Relaxed structures: Pm-3m Mg3NF3(100) on Fd-3m Ge(100)

5 cells of Mg3NF3(100) on 5 of Ge(100), with [01-2] along [01-3]; the film is strained by −4.3% and −4.3% in the plane and +2.5% along its normal. The learned potential PET-MAD placed the film on the substrate, for up to three pairs of terminations. DFT then relaxed up to 6 Å on each side of the interface, with the rest of the substrate held and the rest of the film rigid, and the same atoms of each slab alone.

The interface (75 F, 80 Ge, 10 H, 75 Mg and 25 N atoms), relaxed in r2SCAN+rVV10:
265
Lattice="4.0008 8.0016 0 -8.0016 4.0008 0 0 0 57.6" pbc="T T F"
H -2.807 2.016 6.911
H -1.188 2.007 6.916
H -6.807 6.016 6.911
H -5.189 6.008 6.916
H -2.807 6.016 6.911
H -1.188 6.008 6.916
H 1.194 6.016 6.911
H 2.812 6.008 6.916
H -2.807 10.017 6.911
H -1.188 10.009 6.916
Ge -3.996 2.009 7.856
Ge 0.005 2.009 7.856
Ge -3.996 6.01 7.856
Ge 0.005 6.01 7.856
Ge -3.996 10.011 7.856
Ge 0.003 0.008 9.233
Ge -3.997 4.009 9.233
Ge 0.003 4.009 9.233
Ge -3.997 8.01 9.233
Ge 0.003 8.01 9.233
Ge -5.998 4.005 10.642
Ge -1.997 4.005 10.642
Ge 2.004 4.005 10.642
Ge -1.997 8.006 10.642
Ge 2.004 8.006 10.642
Ge -1.999 2.005 12.063
Ge -6 6.005 12.063
Ge -1.999 6.005 12.063
Ge 2.001 6.005 12.063
Ge -2 10.006 12.063
Ge -4.001 2 13.48
Ge 0 2 13.48
Ge -4.001 6.001 13.48
Ge 0 6.001 13.48
Ge -4.001 10.002 13.48
Ge 0 0 14.894
Ge -4.001 4.001 14.894
Ge 0 4.001 14.894
Ge -4.001 8.002 14.894
Ge 0 8.002 14.894
Ge -6.001 4.001 16.309
Ge -2 4.001 16.309
Ge 2 4.001 16.309
Ge -2 8.002 16.309
Ge 2 8.002 16.309
Ge -2 2 17.723
Ge -6.001 6.001 17.723
Ge -2 6.001 17.723
Ge 2 6.001 17.723
Ge -2 10.002 17.723
Ge -4.001 2 19.138
Ge 0 2 19.138
Ge -4.001 6.001 19.138
Ge 0 6.001 19.138
Ge -4.001 10.002 19.138
Ge 0 0 20.552
Ge -4.001 4.001 20.552
Ge 0 4.001 20.552
Ge -4.001 8.002 20.552
Ge 0 8.002 20.552
Ge -6.001 4.001 21.967
Ge -2 4.001 21.967
Ge 2 4.001 21.967
Ge -2 8.002 21.967
Ge 2 8.002 21.967
Ge -2 2 23.381
Ge -6.001 6.001 23.381
Ge -2 6.001 23.381
Ge 2 6.001 23.381
Ge -2 10.002 23.381
Ge -0.017 1.922 24.81
Ge 0.033 5.923 24.819
Ge -4.008 6.109 24.757
Ge 0.013 9.966 24.764
Ge -4.024 10.099 24.837
Ge -4.027 4.054 26.008
Ge 0.039 3.867 26.244
Ge 0.107 7.952 26.189
Ge -4.047 8.106 26.221
Ge 3.922 8.04 26.418
Ge -1.951 8.047 27.438
Ge -2.089 4.052 27.467
Ge -5.89 4.03 27.578
Ge -5.993 7.922 27.795
Ge 1.885 7.94 28.004
Ge -2.116 6.057 28.838
Ge -1.517 10.003 28.811
Ge -2.984 2.236 28.919
Ge -4.809 5.894 28.914
Ge 0.653 5.752 28.96
Mg -6.2 7.546 30.683
F 0.183 2.329 30.846
Mg -1.385 0.999 30.93
N -2.623 2.65 30.928
N -5.028 5.904 31.048
F -4.606 8.688 31.012
Mg -2.953 9.914 31.033
Mg -1.025 3.933 31.077
N 0.623 5.158 31.066
Mg -3.797 4.294 31.273
Mg -6.626 4.687 31.317
Mg -3.365 7.106 31.283
Mg 2.258 6.31 31.403
Mg -0.681 6.728 31.37
F 0.988 7.907 31.4
Mg -0.285 9.485 31.389
N -4.178 11.496 31.386
N -1.844 8.303 31.54
F -5.35 3.176 31.691
F -2.227 5.402 31.78
F -0.917 3.762 33.242
F -3.798 4.275 33.438
F -1.409 1.109 33.521
Mg -2.541 2.687 33.538
F -6.611 4.796 33.453
Mg 0.606 5.016 33.483
Mg -5.024 5.923 33.52
F 2.19 6.233 33.458
F -0.545 6.638 33.505
F -3.488 7.098 33.51
F -6.188 7.493 33.485
Mg -1.858 8.332 33.533
F -0.124 9.523 33.5
Mg -4.183 11.513 33.472
F -3.029 9.92 33.646
Mg -1.394 1.088 35.637
Mg -3.799 4.294 35.645
N 0.6 5.079 35.64
F -2.194 5.486 35.625
Mg 2.206 6.29 35.636
Mg -0.59 6.691 35.607
Mg -6.192 7.49 35.646
Mg -0.193 9.494 35.642
F 0.205 2.297 35.676
N -2.584 2.706 35.652
F -5.389 3.095 35.665
Mg -0.988 3.892 35.732
Mg -6.603 4.691 35.665
N -4.999 5.886 35.655
Mg -3.399 7.094 35.659
F 1.005 7.893 35.652
N -1.792 8.288 35.659
F -4.603 8.69 35.7
Mg -3.002 9.899 35.653
N -4.202 11.503 35.66
F -1.394 1.092 37.807
Mg -2.594 2.693 37.807
F -0.994 3.893 37.807
F -3.795 4.293 37.807
F -6.595 4.693 37.807
Mg 0.606 5.093 37.807
Mg -4.995 5.893 37.807
F 2.207 6.293 37.807
F -0.594 6.693 37.807
F -3.395 7.094 37.807
F -6.195 7.494 37.807
Mg -1.794 8.294 37.807
F -0.194 9.494 37.807
F -2.994 9.894 37.807
Mg -4.195 11.495 37.807
Mg -1.394 1.092 39.951
F 0.206 2.293 39.951
N -2.594 2.693 39.951
F -5.395 3.093 39.951
Mg -0.994 3.893 39.951
Mg -3.795 4.293 39.951
Mg -6.595 4.693 39.951
N 0.606 5.093 39.951
F -2.194 5.493 39.951
N -4.995 5.893 39.951
Mg 2.207 6.293 39.951
Mg -0.594 6.693 39.951
Mg -3.395 7.094 39.951
Mg -6.195 7.494 39.951
F 1.006 7.894 39.951
N -1.794 8.294 39.951
F -4.595 8.694 39.951
Mg -0.194 9.494 39.951
Mg -2.994 9.894 39.951
N -4.195 11.495 39.951
F -1.394 1.092 42.095
Mg -2.594 2.693 42.095
F -0.994 3.893 42.095
F -3.795 4.293 42.095
F -6.595 4.693 42.095
Mg 0.606 5.093 42.095
Mg -4.995 5.893 42.095
F 2.207 6.293 42.095
F -0.594 6.693 42.095
F -3.395 7.094 42.095
F -6.195 7.494 42.095
Mg -1.794 8.294 42.095
F -0.194 9.494 42.095
F -2.994 9.894 42.095
Mg -4.195 11.495 42.095
Mg -1.394 1.092 44.239
F 0.206 2.293 44.239
N -2.594 2.693 44.239
F -5.395 3.093 44.239
Mg -0.994 3.893 44.239
Mg -3.795 4.293 44.239
Mg -6.595 4.693 44.239
N 0.606 5.093 44.239
F -2.194 5.493 44.239
N -4.995 5.893 44.239
Mg 2.207 6.293 44.239
Mg -0.594 6.693 44.239
Mg -3.395 7.094 44.239
Mg -6.195 7.494 44.239
F 1.006 7.894 44.239
N -1.794 8.294 44.239
F -4.595 8.694 44.239
Mg -0.194 9.494 44.239
Mg -2.994 9.894 44.239
N -4.195 11.495 44.239
F -1.396 1.091 46.383
Mg -2.596 2.691 46.383
F -0.996 3.892 46.383
F -3.796 4.292 46.383
F -6.597 4.692 46.383
Mg 0.605 5.092 46.383
Mg -4.996 5.892 46.383
F 2.205 6.293 46.383
F -0.595 6.692 46.383
F -3.397 7.093 46.383
F -6.197 7.492 46.383
Mg -1.795 8.293 46.383
F -0.196 9.493 46.383
F -2.996 9.893 46.383
Mg -4.196 11.493 46.383
Mg -1.399 1.09 48.544
F 0.202 2.291 48.504
N -2.598 2.691 48.52
F -5.399 3.092 48.504
Mg -0.998 3.893 48.548
Mg -3.799 4.291 48.544
Mg -6.599 4.693 48.548
N 0.603 5.091 48.52
F -2.199 5.492 48.504
N -4.998 5.891 48.52
Mg 2.203 6.293 48.548
Mg -0.599 6.691 48.544
Mg -3.398 7.093 48.548
Mg -6.2 7.491 48.544
F 1.002 7.892 48.504
N -1.797 8.292 48.52
F -4.599 8.693 48.504
Mg -0.198 9.494 48.548
Mg -2.999 9.892 48.544
N -4.198 11.493 48.52
Mg -2.599 2.69 50.62
Mg 0.602 5.091 50.62
Mg -4.999 5.891 50.62
Mg -1.798 8.292 50.62
Mg -4.199 11.492 50.62
F -1.397 1.093 50.692
F -0.999 3.889 50.69
F -3.798 4.294 50.692
F -6.6 4.69 50.69
F 2.202 6.29 50.69
F -0.597 6.694 50.692
F -3.399 7.09 50.69
F -6.198 7.494 50.692
F -0.198 9.491 50.69
F -2.998 9.895 50.692

The strained slab of Pm-3m Mg3NF3(100) alone (75 F, 75 Mg and 25 N atoms), relaxed in r2SCAN+rVV10:
175
Lattice="4.0008 8.0016 0 -8.0016 4.0008 0 0 0 33.6" pbc="T T F"
F 0.216 2.3 6.956
F -5.385 3.1 6.961
F -2.185 5.5 6.956
F 1.016 7.901 6.958
F -4.585 8.701 6.958
Mg -1.384 1.1 7.336
Mg -0.984 3.9 7.336
Mg -3.785 4.3 7.339
Mg -6.585 4.7 7.338
Mg 2.216 6.301 7.339
Mg -0.584 6.701 7.338
Mg -3.385 7.101 7.336
Mg -6.185 7.501 7.338
Mg -0.184 9.501 7.339
Mg -2.985 9.901 7.34
N -2.584 2.7 7.432
N 0.616 5.1 7.433
N -4.985 5.901 7.433
N -1.784 8.301 7.433
N -4.185 11.502 7.433
F -1.384 1.1 9.543
Mg -2.583 2.7 9.544
F -0.983 3.901 9.543
F -3.784 4.3 9.542
F -6.584 4.701 9.542
Mg 0.617 5.101 9.544
Mg -4.984 5.902 9.544
F 2.218 6.301 9.542
F -0.584 6.701 9.542
F -3.383 7.101 9.543
F -6.185 7.501 9.542
Mg -1.783 8.301 9.544
F -0.183 9.502 9.542
F -2.984 9.901 9.542
Mg -4.184 11.503 9.544
Mg -1.382 1.101 11.696
F 0.218 2.301 11.696
N -2.582 2.701 11.701
F -5.383 3.101 11.695
Mg -0.982 3.901 11.696
Mg -3.782 4.301 11.696
Mg -6.583 4.702 11.696
N 0.619 5.102 11.701
F -2.182 5.502 11.696
N -4.983 5.902 11.701
Mg 2.219 6.302 11.696
Mg -0.582 6.702 11.697
Mg -3.382 7.102 11.696
Mg -6.183 7.502 11.696
F 1.019 7.902 11.696
N -1.782 8.302 11.701
F -4.582 8.702 11.695
Mg -0.182 9.502 11.696
Mg -2.982 9.902 11.696
N -4.182 11.503 11.701
F -1.38 1.101 13.852
Mg -2.58 2.702 13.852
F -0.98 3.902 13.852
F -3.781 4.302 13.852
F -6.581 4.702 13.852
Mg 0.62 5.102 13.852
Mg -4.981 5.902 13.852
F 2.221 6.303 13.852
F -0.58 6.703 13.852
F -3.381 7.103 13.852
F -6.181 7.503 13.852
Mg -1.78 8.303 13.852
F -0.18 9.503 13.852
F -2.981 9.903 13.852
Mg -4.181 11.504 13.852
Mg -1.38 1.101 15.996
F 0.22 2.302 15.996
N -2.58 2.702 15.996
F -5.381 3.102 15.996
Mg -0.98 3.902 15.996
Mg -3.781 4.302 15.996
Mg -6.581 4.702 15.996
N 0.62 5.102 15.996
F -2.18 5.502 15.996
N -4.981 5.902 15.996
Mg 2.221 6.303 15.996
Mg -0.58 6.703 15.996
Mg -3.381 7.103 15.996
Mg -6.181 7.503 15.996
F 1.02 7.903 15.996
N -1.78 8.303 15.996
F -4.581 8.703 15.996
Mg -0.18 9.503 15.996
Mg -2.981 9.903 15.996
N -4.181 11.504 15.996
F -1.38 1.101 18.14
Mg -2.58 2.702 18.14
F -0.98 3.902 18.14
F -3.781 4.302 18.14
F -6.581 4.702 18.14
Mg 0.62 5.102 18.14
Mg -4.981 5.902 18.14
F 2.221 6.303 18.14
F -0.58 6.703 18.14
F -3.381 7.103 18.14
F -6.181 7.503 18.14
Mg -1.78 8.303 18.14
F -0.18 9.503 18.14
F -2.981 9.903 18.14
Mg -4.181 11.504 18.14
Mg -1.38 1.101 20.284
F 0.22 2.302 20.284
N -2.58 2.702 20.284
F -5.381 3.102 20.284
Mg -0.98 3.902 20.284
Mg -3.781 4.302 20.284
Mg -6.581 4.702 20.284
N 0.62 5.102 20.284
F -2.18 5.502 20.284
N -4.981 5.902 20.284
Mg 2.221 6.303 20.284
Mg -0.58 6.703 20.284
Mg -3.381 7.103 20.284
Mg -6.181 7.503 20.284
F 1.02 7.903 20.284
N -1.78 8.303 20.284
F -4.581 8.703 20.284
Mg -0.18 9.503 20.284
Mg -2.981 9.903 20.284
N -4.181 11.504 20.284
F -1.382 1.1 22.428
Mg -2.582 2.7 22.428
F -0.982 3.901 22.427
F -3.782 4.301 22.428
F -6.583 4.701 22.427
Mg 0.619 5.101 22.428
Mg -4.982 5.901 22.428
F 2.218 6.302 22.427
F -0.582 6.701 22.428
F -3.383 7.102 22.427
F -6.183 7.501 22.428
Mg -1.782 8.302 22.428
F -0.182 9.502 22.427
F -2.982 9.902 22.428
Mg -4.182 11.502 22.428
F 0.216 2.3 24.548
F -5.385 3.101 24.548
F -2.185 5.501 24.548
F 1.016 7.902 24.548
F -4.585 8.702 24.548
Mg -1.385 1.099 24.589
N -2.584 2.7 24.564
Mg -0.984 3.902 24.593
Mg -3.785 4.3 24.589
Mg -6.585 4.702 24.593
N 0.617 5.1 24.564
N -4.984 5.901 24.564
Mg 2.217 6.302 24.593
Mg -0.585 6.7 24.589
Mg -3.385 7.103 24.593
Mg -6.186 7.5 24.589
N -1.784 8.301 24.564
Mg -0.184 9.503 24.593
Mg -2.985 9.901 24.589
N -4.184 11.502 24.564
F -1.383 1.102 26.736
Mg -2.585 2.699 26.664
F -0.985 3.899 26.735
F -3.784 4.303 26.736
F -6.586 4.699 26.735
Mg 0.616 5.1 26.664
Mg -4.985 5.9 26.664
F 2.216 6.299 26.735
F -0.583 6.703 26.736
F -3.385 7.099 26.735
F -6.184 7.503 26.736
Mg -1.785 8.301 26.664
F -0.185 9.5 26.735
F -2.984 9.904 26.736
Mg -4.185 11.501 26.664

The interface (75 F, 80 Ge, 10 H, 75 Mg and 25 N atoms), relaxed in r2SCAN+rVV10:
265
Lattice="4.0008 8.0016 0 -8.0016 4.0008 0 0 0 60.48" pbc="T T F"
H -2.807 2.016 7.793
H -1.188 2.007 7.798
H -6.807 6.016 7.793
H -5.189 6.008 7.798
H -2.807 6.016 7.793
H -1.188 6.008 7.798
H 1.194 6.016 7.793
H 2.812 6.008 7.798
H -2.807 10.017 7.793
H -1.188 10.009 7.798
Ge -3.996 2.009 8.737
Ge 0.005 2.009 8.737
Ge -3.996 6.01 8.737
Ge 0.005 6.01 8.737
Ge -3.996 10.011 8.737
Ge 0.003 0.008 10.115
Ge -3.997 4.009 10.115
Ge 0.003 4.009 10.115
Ge -3.997 8.01 10.115
Ge 0.003 8.01 10.115
Ge -5.998 4.005 11.524
Ge -1.997 4.005 11.524
Ge 2.004 4.005 11.524
Ge -1.997 8.006 11.524
Ge 2.004 8.006 11.524
Ge -1.999 2.005 12.945
Ge -6 6.005 12.945
Ge -1.999 6.005 12.945
Ge 2.001 6.005 12.945
Ge -2 10.006 12.945
Ge -4.001 2 14.361
Ge 0 2 14.361
Ge -4.001 6.001 14.361
Ge 0 6.001 14.361
Ge -4.001 10.002 14.361
Ge 0 0 15.776
Ge -4.001 4.001 15.776
Ge 0 4.001 15.776
Ge -4.001 8.002 15.776
Ge 0 8.002 15.776
Ge -6.001 4.001 17.19
Ge -2 4.001 17.19
Ge 2 4.001 17.19
Ge -2 8.002 17.19
Ge 2 8.002 17.19
Ge -2 2 18.605
Ge -6.001 6.001 18.605
Ge -2 6.001 18.605
Ge 2 6.001 18.605
Ge -2 10.002 18.605
Ge -4.001 2 20.019
Ge 0 2 20.019
Ge -4.001 6.001 20.019
Ge 0 6.001 20.019
Ge -4.001 10.002 20.019
Ge 0 0 21.434
Ge -4.001 4.001 21.434
Ge 0 4.001 21.434
Ge -4.001 8.002 21.434
Ge 0 8.002 21.434
Ge -6.001 4.001 22.848
Ge -2 4.001 22.848
Ge 2 4.001 22.848
Ge -2 8.002 22.848
Ge 2 8.002 22.848
Ge -2 2 24.263
Ge -6.001 6.001 24.263
Ge -2 6.001 24.263
Ge 2 6.001 24.263
Ge -2 10.002 24.263
Ge -0.011 2.097 25.67
Ge -4.008 5.955 25.67
Ge -0.004 6.014 25.729
Ge 0.007 9.939 25.667
Ge -3.991 10.064 25.666
Ge -3.994 8.016 27.01
Ge -4.045 3.917 27.067
Ge -7.938 4.114 27.05
Ge 0.008 4.04 27.214
Ge -0.017 7.992 27.19
Ge -5.993 4.033 28.533
Ge -2.088 3.914 28.597
Ge -5.921 7.871 28.584
Ge -2.071 8.133 28.59
Ge 2.041 8.105 28.557
Ge -3.031 6.034 29.44
Ge -4.982 10.004 29.367
Ge -1.265 2.012 29.945
Ge -2.559 10.11 30.027
Ge -5.504 5.931 30.146
F 1.372 5.856 32.746
F -1.446 6.249 32.737
F 0.962 3.074 32.846
F -1.851 3.458 32.797
F -4.628 3.865 32.802
F -7.441 4.256 32.813
F 1.755 8.654 32.759
F -1.021 9.029 32.835
Mg -2.236 10.639 32.845
Mg -0.622 1.86 32.873
Mg -3.039 5.057 32.915
F -4.212 6.678 32.859
Mg 0.162 7.435 32.891
Mg -5.45 8.252 32.923
F -3.87 9.439 32.861
Mg -7.437 4.25 34.943
N -0.64 1.851 34.98
F -3.437 2.251 34.998
Mg 0.96 3.051 34.984
Mg -1.838 3.45 34.974
Mg -4.642 3.852 34.959
F -0.24 4.656 35.001
N -3.036 5.053 34.996
F -5.837 5.456 35.006
Mg 1.364 5.853 34.998
Mg -1.439 6.254 34.995
Mg -4.239 6.657 34.992
F 2.958 7.056 34.999
N 0.164 7.448 34.981
F -2.636 7.851 35.021
N -5.444 8.257 35.01
Mg 1.763 8.655 34.961
Mg -1.039 9.055 34.951
Mg -3.837 9.456 34.968
N -2.237 10.654 34.977
Mg -0.637 1.846 37.133
F 0.958 3.053 37.137
F -1.836 3.451 37.134
F -4.638 3.853 37.134
F -7.439 4.253 37.133
Mg -3.04 5.047 37.139
F 1.359 5.858 37.139
F -1.437 6.254 37.134
F -4.237 6.652 37.139
Mg 0.161 7.462 37.138
Mg -5.438 8.256 37.142
F 1.76 8.654 37.13
F -1.036 9.055 37.131
F -3.839 9.457 37.138
Mg -2.238 10.656 37.127
N -0.638 1.852 39.286
F -3.438 2.252 39.286
Mg 0.962 3.052 39.286
Mg -1.838 3.453 39.286
Mg -4.639 3.853 39.286
Mg -7.439 4.253 39.286
F -0.238 4.653 39.286
N -3.038 5.053 39.286
F -5.839 5.453 39.286
Mg 1.362 5.853 39.286
Mg -1.438 6.253 39.286
Mg -4.239 6.653 39.286
F 2.963 7.053 39.286
N 0.162 7.453 39.286
F -2.638 7.853 39.286
N -5.439 8.253 39.286
Mg 1.762 8.653 39.286
Mg -1.038 9.054 39.286
Mg -3.839 9.454 39.286
N -2.238 10.654 39.286
Mg -0.638 1.852 41.43
F 0.962 3.052 41.43
F -1.838 3.453 41.43
F -4.639 3.853 41.43
F -7.439 4.253 41.43
Mg -3.038 5.053 41.43
F 1.362 5.853 41.43
F -1.438 6.253 41.43
F -4.239 6.653 41.43
Mg 0.162 7.453 41.43
Mg -5.439 8.253 41.43
F 1.762 8.653 41.43
F -1.038 9.054 41.43
F -3.839 9.454 41.43
Mg -2.238 10.654 41.43
N -0.638 1.852 43.574
F -3.438 2.252 43.574
Mg 0.962 3.052 43.574
Mg -1.838 3.453 43.574
Mg -4.639 3.853 43.574
Mg -7.439 4.253 43.574
F -0.238 4.653 43.574
N -3.038 5.053 43.574
F -5.839 5.453 43.574
Mg 1.362 5.853 43.574
Mg -1.438 6.253 43.574
Mg -4.239 6.653 43.574
F 2.963 7.053 43.574
N 0.162 7.453 43.574
F -2.638 7.853 43.574
N -5.439 8.253 43.574
Mg 1.762 8.653 43.574
Mg -1.038 9.054 43.574
Mg -3.839 9.454 43.574
N -2.238 10.654 43.574
Mg -0.638 1.852 45.718
F 0.962 3.052 45.718
F -1.838 3.453 45.718
F -4.639 3.853 45.718
F -7.439 4.253 45.718
Mg -3.038 5.053 45.718
F 1.362 5.853 45.718
F -1.438 6.253 45.718
F -4.239 6.653 45.718
Mg 0.162 7.453 45.718
Mg -5.439 8.253 45.718
F 1.762 8.653 45.718
F -1.038 9.054 45.718
F -3.839 9.454 45.718
Mg -2.238 10.654 45.718
F -3.44 2.252 47.848
F -0.239 4.653 47.848
F -5.841 5.453 47.848
F 2.961 7.053 47.848
F -2.64 7.853 47.848
N -0.639 1.851 47.86
Mg 0.96 3.053 47.871
Mg -1.841 3.451 47.871
Mg -4.641 3.853 47.871
Mg -7.442 4.251 47.871
N -3.04 5.052 47.86
Mg 1.36 5.852 47.871
Mg -1.44 6.254 47.871
Mg -4.242 6.652 47.871
N 0.161 7.452 47.86
N -5.44 8.253 47.86
Mg 1.76 8.654 47.871
Mg -1.041 9.052 47.871
Mg -3.841 9.454 47.871
N -2.24 10.653 47.86
Mg -0.64 1.85 50.021
F 0.958 3.049 50.012
F -1.842 3.45 50.013
F -4.643 3.85 50.012
F -7.443 4.25 50.013
Mg -3.041 5.05 50.021
F 1.359 5.85 50.013
F -1.442 6.25 50.012
F -4.243 6.65 50.013
Mg 0.16 7.451 50.021
Mg -5.441 8.251 50.021
F 1.758 8.65 50.012
F -1.042 9.051 50.013
F -3.843 9.451 50.012
Mg -2.24 10.652 50.021
N -0.644 1.85 52.132
N -3.044 5.05 52.132
N 0.156 7.451 52.132
N -5.445 8.251 52.132
N -2.244 10.651 52.132
Mg 0.956 3.052 52.256
Mg -1.846 3.449 52.25
Mg -4.645 3.852 52.256
Mg -7.447 4.25 52.25
Mg 1.355 5.85 52.25
Mg -1.444 6.252 52.256
Mg -4.246 6.65 52.25
Mg 1.756 8.653 52.256
Mg -1.046 9.05 52.25
Mg -3.845 9.453 52.256
F -3.444 2.248 52.691
F -0.244 4.649 52.691
F -5.845 5.449 52.691
F 2.957 7.049 52.691
F -2.644 7.849 52.691

The strained slab of Pm-3m Mg3NF3(100) alone (75 F, 75 Mg and 25 N atoms), relaxed in r2SCAN+rVV10:
175
Lattice="4.0008 8.0016 0 -8.0016 4.0008 0 0 0 33.6" pbc="T T F"
F 0.967 3.085 6.84
F -1.833 3.486 6.84
F -4.634 3.885 6.84
F -7.434 4.286 6.84
F 1.368 5.886 6.84
F -1.433 6.286 6.84
F -4.233 6.687 6.84
F 1.767 8.686 6.84
F -1.033 9.087 6.84
F -3.834 9.486 6.84
Mg -0.633 1.885 6.948
Mg -3.033 5.086 6.948
Mg 0.167 7.486 6.948
Mg -5.434 8.287 6.948
Mg -2.233 10.687 6.948
N -0.632 1.885 9.03
F -3.433 2.285 9.045
Mg 0.968 3.086 9.017
Mg -1.833 3.485 9.017
Mg -4.633 3.886 9.017
Mg -7.434 4.286 9.017
F -0.233 4.686 9.045
N -3.033 5.086 9.03
F -5.834 5.486 9.045
Mg 1.368 5.886 9.017
Mg -1.433 6.286 9.017
Mg -4.234 6.686 9.017
F 2.968 7.086 9.045
N 0.168 7.486 9.03
F -2.633 7.886 9.045
N -5.434 8.287 9.03
Mg 1.768 8.687 9.017
Mg -1.033 9.087 9.017
Mg -3.833 9.487 9.017
N -2.233 10.687 9.03
Mg -0.632 1.886 11.178
F 0.969 3.086 11.172
F -1.832 3.486 11.172
F -4.633 3.886 11.172
F -7.433 4.286 11.172
Mg -3.032 5.086 11.178
F 1.368 5.886 11.172
F -1.432 6.287 11.172
F -4.233 6.686 11.172
Mg 0.169 7.487 11.178
Mg -5.433 8.287 11.178
F 1.769 8.687 11.172
F -1.032 9.087 11.172
F -3.832 9.487 11.172
Mg -2.232 10.687 11.178
N -0.631 1.886 13.324
F -3.431 2.286 13.324
Mg 0.97 3.087 13.324
Mg -1.831 3.487 13.324
Mg -4.631 3.887 13.324
Mg -7.432 4.287 13.324
F -0.231 4.687 13.324
N -3.031 5.087 13.324
F -5.832 5.487 13.324
Mg 1.37 5.887 13.324
Mg -1.431 6.287 13.324
Mg -4.231 6.687 13.324
F 2.97 7.087 13.324
N 0.169 7.487 13.324
F -2.631 7.887 13.324
N -5.432 8.287 13.324
Mg 1.77 8.688 13.324
Mg -1.031 9.088 13.324
Mg -3.831 9.488 13.324
N -2.231 10.688 13.324
Mg -0.631 1.886 15.468
F 0.97 3.087 15.468
F -1.831 3.487 15.468
F -4.631 3.887 15.468
F -7.432 4.287 15.468
Mg -3.031 5.087 15.468
F 1.37 5.887 15.468
F -1.431 6.287 15.468
F -4.231 6.687 15.468
Mg 0.169 7.487 15.468
Mg -5.432 8.287 15.468
F 1.77 8.688 15.468
F -1.031 9.088 15.468
F -3.831 9.488 15.468
Mg -2.231 10.688 15.468
N -0.631 1.886 17.612
F -3.431 2.286 17.612
Mg 0.97 3.087 17.612
Mg -1.831 3.487 17.612
Mg -4.631 3.887 17.612
Mg -7.432 4.287 17.612
F -0.231 4.687 17.612
N -3.031 5.087 17.612
F -5.832 5.487 17.612
Mg 1.37 5.887 17.612
Mg -1.431 6.287 17.612
Mg -4.231 6.687 17.612
F 2.97 7.087 17.612
N 0.169 7.487 17.612
F -2.631 7.887 17.612
N -5.432 8.287 17.612
Mg 1.77 8.688 17.612
Mg -1.031 9.088 17.612
Mg -3.831 9.488 17.612
N -2.231 10.688 17.612
Mg -0.631 1.886 19.756
F 0.97 3.087 19.756
F -1.831 3.487 19.756
F -4.631 3.887 19.756
F -7.432 4.287 19.756
Mg -3.031 5.087 19.756
F 1.37 5.887 19.756
F -1.431 6.287 19.756
F -4.231 6.687 19.756
Mg 0.169 7.487 19.756
Mg -5.432 8.287 19.756
F 1.77 8.688 19.756
F -1.031 9.088 19.756
F -3.831 9.488 19.756
Mg -2.231 10.688 19.756
N -0.632 1.885 21.898
F -3.433 2.286 21.886
Mg 0.968 3.087 21.909
Mg -1.834 3.485 21.909
Mg -4.633 3.888 21.909
Mg -7.435 4.285 21.909
F -0.232 4.687 21.886
N -3.033 5.086 21.898
F -5.833 5.487 21.886
Mg 1.367 5.886 21.909
Mg -1.433 6.288 21.909
Mg -4.234 6.686 21.909
F 2.968 7.087 21.886
N 0.168 7.486 21.898
F -2.633 7.887 21.886
N -5.433 8.287 21.898
Mg 1.768 8.688 21.909
Mg -1.034 9.086 21.909
Mg -3.833 9.489 21.909
N -2.232 10.687 21.898
F 0.965 3.083 24.05
F -4.636 3.884 24.05
F -1.435 6.284 24.05
F 1.766 8.685 24.05
F -3.836 9.485 24.05
Mg -0.633 1.884 24.059
F -1.835 3.484 24.051
F -7.436 4.284 24.051
Mg -3.033 5.084 24.059
F 1.366 5.884 24.051
F -4.235 6.684 24.051
Mg 0.167 7.485 24.059
Mg -5.434 8.285 24.059
F -1.035 9.085 24.051
Mg -2.233 10.686 24.059
N -0.636 1.884 26.169
N -3.037 5.084 26.169
N 0.164 7.485 26.169
N -5.437 8.285 26.169
N -2.237 10.685 26.169
Mg 0.963 3.086 26.294
Mg -1.838 3.483 26.288
Mg -4.638 3.886 26.294
Mg -7.44 4.284 26.288
Mg 1.362 5.884 26.288
Mg -1.437 6.287 26.294
Mg -4.239 6.684 26.288
Mg 1.764 8.687 26.294
Mg -1.038 9.085 26.288
Mg -3.838 9.487 26.294
F -3.437 2.282 26.729
F -0.236 4.683 26.729
F -5.838 5.483 26.729
F 2.964 7.083 26.729
F -2.637 7.884 26.729
